Orthorhombic Ti4N4At3Br from first principles

Ti4N4At3Br was built from HfNAt (Pmmn; itself a constructed crystal) by replacing 25% of the At by Br in an ordered pattern, then replacing Hf by Ti.

Our DFT code relaxed the cell in r2SCAN+D3(BJ), with our DFT code's soft PAW datasets, plane waves to 620 eV, Gaussian smearing of 0.1 eV. A copy was also relaxed with the hybrid HSE06+D3(BJ) (our DFT code) and rVV10 (our DFT code).

Computing times, on virtual CPUs of a shared AMD EPYC server
Method | k-points | One run
r2SCAN+D3(BJ) (our DFT code) | 6×6×6 | 3.1 min on 2 CPUs
rVV10 (our DFT code) | 6×6×6 | 2.3 min on 2 CPUs
r2SCAN+SOC (our DFT code) | 6×6×6 | 5.5 min on 6 CPUs
HSE06+D3(BJ) (our DFT code) | 6×6×6 | 5.1 min on 16 CPUs
One run is the wall time to compute the 12-atom cell from scratch, at fixed geometry with those k-points, plus any analysis of its bands, orbitals and charges, which differs between methods.

The formation energy's elemental references include the Br2 molecule. HSE06+D3(BJ) (our DFT code): In tests on layered crystals, this functional made a layer's own lattice about 1% too small, and put the layers about 3% too close.

The crystal is orthorhombic (Fmm2). Its primitive cell in POSCAR format:
Ti4N4At3Br
1.0
-3.5087 3.9391 0
-3.5087 -3.9391 0
3.5087 0 9.1702
N Ti Br At
4 4 1 3
Direct
0.2644 0.7644 0.0289
0.7675 0.2675 0.0349
0.2315 0.2315 0.963
0.7315 0.7315 0.963
0.0361 0.0357 0.0718
0.5357 0.5361 0.0718
0.4623 0.9623 0.9216
0.9593 0.4593 0.9216
0.6033 0.1033 0.7065
0.085 0.585 0.6699
0.9117 0.9117 0.3235
0.4117 0.4117 0.3235

At 0 K, r2SCAN+D3(BJ) finds no imaginary vibration at the zone centre.

Property | r2SCAN+D3(BJ) | HSE06+D3(BJ) | rVV10
Formation energy (eV/atom) | −1.460 | −1.404 | −1.282
Volume per atom (Å³) | 21.12 | 19.97 | 21.67
Bulk modulus (GPa) | n/a | n/a | 47
Shear modulus (GPa) | n/a | n/a | 28

It has no band gap in r2SCAN+D3(BJ). It has none in HSE06+D3(BJ) either. VdW-DF2 in the program VASP disagrees on the volume per atom, giving 23.36 Å³.